Relaxed structures from a DFT study of cyclo[CH(SiH3)CHCHCHCH] adsorbed on Si-terminated PtSi(011) (axes b < a < c)

They can include metastable forms and reference structures, such as a clean host or a free molecule. Learned potentials proposed many of the starting structures, and made any amorphous part.

A slab (C5H8Pt48Si49), relaxed in rev-vdW-DF2 with the first 48 atoms held:
110
Lattice="13.2958 0 0 -5.9615 11.8844 0 0 0 25" pbc="T T F"
Si 6.135 1.099 6
Si 12.101 1.52 6
Si 1.321 4.07 6
Si 7.286 4.491 6
Si -3.494 7.041 6
Si 2.472 7.462 6
Si 4.988 10.012 6
Si -2.342 10.433 6
Pt 3.877 0.831 6.859
Pt 8.06 2.352 6.859
Pt -0.938 3.802 6.859
Pt 3.245 5.323 6.859
Pt 7.544 6.773 6.859
Pt -1.569 8.294 6.859
Pt 2.729 9.744 6.859
Pt 6.912 11.265 6.859
Pt 10.164 0.376 7.21
Pt 1.167 1.826 7.21
Pt 5.35 3.347 7.21
Pt 9.648 4.797 7.21
Pt 0.535 6.318 7.21
Pt 4.834 7.768 7.21
Pt -4.279 9.289 7.21
Pt 0.019 10.739 7.21
Si 7.906 0.108 8.069
Si 10.422 2.658 8.069
Si 3.091 3.079 8.069
Si 5.607 5.629 8.069
Si -1.723 6.051 8.069
Si 0.793 8.601 8.069
Si 6.758 9.022 8.069
Si -4.021 11.572 8.069
Si 4.608 0.151 9.099
Si 7.124 2.701 9.099
Si -0.206 3.122 9.099
Si 2.31 5.672 9.099
Si 8.275 6.093 9.099
Si -2.505 8.643 9.099
Si 3.461 9.065 9.099
Si 5.977 11.615 9.099
Pt 0.567 0.984 9.958
Pt 4.866 2.433 9.958
Pt 9.049 3.955 9.958
Pt 0.051 5.405 9.958
Pt 4.234 6.926 9.958
Pt 8.533 8.376 9.958
Pt -0.58 9.897 9.958
Pt 3.719 11.347 9.958
Pt 1.539 7.893 10.247
Pt 6.941 0.486 10.252
Pt 11.175 1.963 10.281
Pt 2.137 3.445 10.267
Pt 6.358 4.939 10.265
Pt -2.677 6.415 10.267
Pt 5.81 9.384 10.255
Pt -3.27 10.88 10.262
Si 1.72 10.21 11.031
Si 2.838 1.301 11.124
Si 8.941 1.651 11.116
Si -1.97 4.272 11.129
Si 4.127 4.608 11.126
Si 6.516 7.24 11.114
Si -0.697 7.581 11.123
Si 7.794 10.553 11.128
Si -0.45 1.227 12.298
Si 5.529 1.65 12.276
Si 8.054 4.21 12.282
Si 0.703 4.61 12.299
Si 3.229 7.137 12.275
Si 9.196 7.598 12.294
Si -1.61 10.14 12.292
Si 4.398 10.567 12.29
Pt 1.541 2.429 13.042
Pt 5.724 3.951 13.041
Pt 5.208 8.37 13.019
Pt 0.4 11.322 12.965
Pt 10.51 0.961 13.108
Pt 10.026 5.421 13.051
Pt 0.88 6.924 13.054
Pt 2.435 9.335 13.093
Pt -3.913 9.9 13.066
Pt 3.581 0.434 13.207
Pt 7.834 1.926 13.199
Pt -1.259 3.385 13.214
Pt 3.013 4.871 13.209
Pt 7.241 6.369 13.198
Pt -1.784 7.867 13.236
Pt 6.687 10.819 13.214
Si 0.183 9.123 14.12
Si 2.597 11.643 14.111
Si 1.295 0.185 14.172
Si 3.821 2.727 14.173
Si 9.756 3.159 14.172
Si -1.003 5.686 14.156
Si 4.96 6.113 14.166
Si 7.458 8.654 14.171
H 0.243 11.629 15.666
C 0.571 9.457 16.01
C 2.397 11.135 15.976
C 2.919 9.737 16.142
H 2.074 7.743 16.233
C 1.924 8.822 16.172
H 3.984 9.502 16.187
C 0.872 10.962 16.285
H 8.866 -0.001 16.609
H -0.217 9.022 16.646
Si 0.502 11.413 18.091
H 6.791 0.968 18.308
H -0.945 11.173 18.366
H 1.327 10.574 19.009

A slab (C5H8Pt48Si49), relaxed in rev-vdW-DF2 with the first 48 atoms held:
110
Lattice="13.2958 0 0 -5.9615 11.8844 0 0 0 25" pbc="T T F"
Si 6.135 1.099 6
Si 12.101 1.52 6
Si 1.321 4.07 6
Si 7.286 4.491 6
Si -3.494 7.041 6
Si 2.472 7.462 6
Si 4.988 10.012 6
Si -2.342 10.433 6
Pt 3.877 0.831 6.859
Pt 8.06 2.352 6.859
Pt -0.938 3.802 6.859
Pt 3.245 5.323 6.859
Pt 7.544 6.773 6.859
Pt -1.569 8.294 6.859
Pt 2.729 9.744 6.859
Pt 6.912 11.265 6.859
Pt 10.164 0.376 7.21
Pt 1.167 1.826 7.21
Pt 5.35 3.347 7.21
Pt 9.648 4.797 7.21
Pt 0.535 6.318 7.21
Pt 4.834 7.768 7.21
Pt -4.279 9.289 7.21
Pt 0.019 10.739 7.21
Si 7.906 0.108 8.069
Si 10.422 2.658 8.069
Si 3.091 3.079 8.069
Si 5.607 5.629 8.069
Si -1.723 6.051 8.069
Si 0.793 8.601 8.069
Si 6.758 9.022 8.069
Si -4.021 11.572 8.069
Si 4.608 0.151 9.099
Si 7.124 2.701 9.099
Si -0.206 3.122 9.099
Si 2.31 5.672 9.099
Si 8.275 6.093 9.099
Si -2.505 8.643 9.099
Si 3.461 9.065 9.099
Si 5.977 11.615 9.099
Pt 0.567 0.984 9.958
Pt 4.866 2.433 9.958
Pt 9.049 3.955 9.958
Pt 0.051 5.405 9.958
Pt 4.234 6.926 9.958
Pt 8.533 8.376 9.958
Pt -0.58 9.897 9.958
Pt 3.719 11.347 9.958
Pt 1.54 7.894 10.249
Pt 6.941 0.487 10.251
Pt 11.176 1.963 10.281
Pt 2.137 3.446 10.267
Pt 6.358 4.939 10.265
Pt -2.677 6.415 10.267
Pt 5.81 9.384 10.255
Pt -3.27 10.88 10.262
Si 1.72 10.21 11.031
Si 2.838 1.301 11.123
Si 8.941 1.651 11.116
Si -1.971 4.272 11.129
Si 4.127 4.609 11.126
Si 6.515 7.24 11.115
Si -0.697 7.581 11.123
Si 7.794 10.553 11.128
Si -0.451 1.227 12.298
Si 5.528 1.651 12.276
Si 8.053 4.21 12.282
Si 0.702 4.612 12.299
Si 3.228 7.138 12.276
Si 9.196 7.598 12.294
Si -1.611 10.139 12.291
Si 4.396 10.567 12.291
Pt 1.54 2.43 13.042
Pt 5.723 3.952 13.041
Pt 5.206 8.37 13.021
Pt 0.399 11.322 12.961
Pt 10.509 0.96 13.109
Pt 10.025 5.421 13.051
Pt 0.879 6.925 13.059
Pt 2.433 9.335 13.093
Pt -3.914 9.9 13.066
Pt 3.579 0.434 13.207
Pt 7.833 1.925 13.198
Pt -1.26 3.386 13.215
Pt 3.012 4.872 13.209
Pt 7.24 6.369 13.198
Pt -1.786 7.867 13.236
Pt 6.686 10.819 13.214
Si 0.182 9.125 14.122
Si 2.595 11.642 14.112
Si 1.294 0.185 14.172
Si 3.819 2.727 14.172
Si 9.755 3.159 14.172
Si -1.004 5.686 14.156
Si 4.959 6.113 14.167
Si 7.457 8.654 14.171
H 0.231 11.643 15.642
C 0.551 9.474 16.013
C 2.38 11.148 15.98
C 1.901 8.839 16.198
H 3.961 9.515 16.227
C 2.898 9.752 16.168
H 2.048 7.76 16.273
C 0.852 10.981 16.275
H 8.843 0.019 16.61
H -0.246 9.048 16.644
Si 0.461 11.459 18.07
H 6.749 1.018 18.267
H -0.99 11.226 18.331
H 1.274 10.635 19.012

A slab (C5H8Pt48Si49), relaxed in rev-vdW-DF2 with the first 48 atoms held:
110
Lattice="13.2958 0 0 -5.9615 11.8844 0 0 0 25" pbc="T T F"
Si 6.135 1.099 6
Si 12.101 1.52 6
Si 1.321 4.07 6
Si 7.286 4.491 6
Si -3.494 7.041 6
Si 2.472 7.462 6
Si 4.988 10.012 6
Si -2.342 10.433 6
Pt 3.877 0.831 6.859
Pt 8.06 2.352 6.859
Pt -0.938 3.802 6.859
Pt 3.245 5.323 6.859
Pt 7.544 6.773 6.859
Pt -1.569 8.294 6.859
Pt 2.729 9.744 6.859
Pt 6.912 11.265 6.859
Pt 10.164 0.376 7.21
Pt 1.167 1.826 7.21
Pt 5.35 3.347 7.21
Pt 9.648 4.797 7.21
Pt 0.535 6.318 7.21
Pt 4.834 7.768 7.21
Pt -4.279 9.289 7.21
Pt 0.019 10.739 7.21
Si 7.906 0.108 8.069
Si 10.422 2.658 8.069
Si 3.091 3.079 8.069
Si 5.607 5.629 8.069
Si -1.723 6.051 8.069
Si 0.793 8.601 8.069
Si 6.758 9.022 8.069
Si -4.021 11.572 8.069
Si 4.608 0.151 9.099
Si 7.124 2.701 9.099
Si -0.206 3.122 9.099
Si 2.31 5.672 9.099
Si 8.275 6.093 9.099
Si -2.505 8.643 9.099
Si 3.461 9.065 9.099
Si 5.977 11.615 9.099
Pt 0.567 0.984 9.958
Pt 4.866 2.433 9.958
Pt 9.049 3.955 9.958
Pt 0.051 5.405 9.958
Pt 4.234 6.926 9.958
Pt 8.533 8.376 9.958
Pt -0.58 9.897 9.958
Pt 3.719 11.347 9.958
Pt 6.959 0.474 10.249
Pt -3.283 10.861 10.235
Pt 11.173 1.965 10.258
Pt 2.131 3.451 10.269
Pt 6.359 4.936 10.283
Pt -2.678 6.418 10.266
Pt 1.545 7.91 10.261
Pt 5.803 9.388 10.264
Si 2.877 1.285 11.047
Si 8.942 1.642 11.125
Si -1.977 4.273 11.116
Si 4.125 4.624 11.121
Si 6.511 7.246 11.129
Si -0.687 7.58 11.123
Si 1.709 10.211 11.107
Si 7.773 10.561 11.125
Si -0.46 1.243 12.287
Si 5.547 1.666 12.289
Si 8.029 4.203 12.298
Si 0.72 4.628 12.274
Si 3.25 7.194 12.279
Si 9.178 7.585 12.299
Si -1.586 10.114 12.265
Si 4.389 10.579 12.298
Pt 1.548 2.424 13.017
Pt 10.021 5.406 13.042
Pt 0.916 6.934 13.032
Pt 5.22 8.407 13.05
Pt -3.945 9.909 13.017
Pt 0.405 11.341 12.987
Pt 3.591 0.43 13.123
Pt 10.532 0.998 13.062
Pt 5.69 3.94 13.113
Pt 7.832 1.909 13.21
Pt -1.236 3.42 13.195
Pt 3.02 4.921 13.207
Pt 7.221 6.361 13.217
Pt -1.813 7.852 13.2
Pt 2.435 9.346 13.196
Pt 6.7 10.862 13.258
Si 1.319 0.239 14.134
Si 3.73 2.768 14.127
Si 9.769 3.161 14.169
Si -0.998 5.727 14.16
Si 4.947 6.15 14.184
Si 7.482 8.669 14.156
Si 0.15 9.087 14.152
Si 2.647 11.633 14.17
H 5.333 0.51 15.737
C 4.266 0.721 15.83
H -2.495 10.581 15.78
C 3.701 2.113 15.947
H -0.342 2.649 15.892
H 1.334 4.436 15.925
C -2.672 11.655 15.856
C 1.915 0.386 15.989
C 2.271 1.814 16.513
Si 0.906 3.147 16.543
H 4.282 2.775 16.607
H -4.718 11.724 16.666
H 2.462 1.652 17.594
H 0.595 3.404 17.985
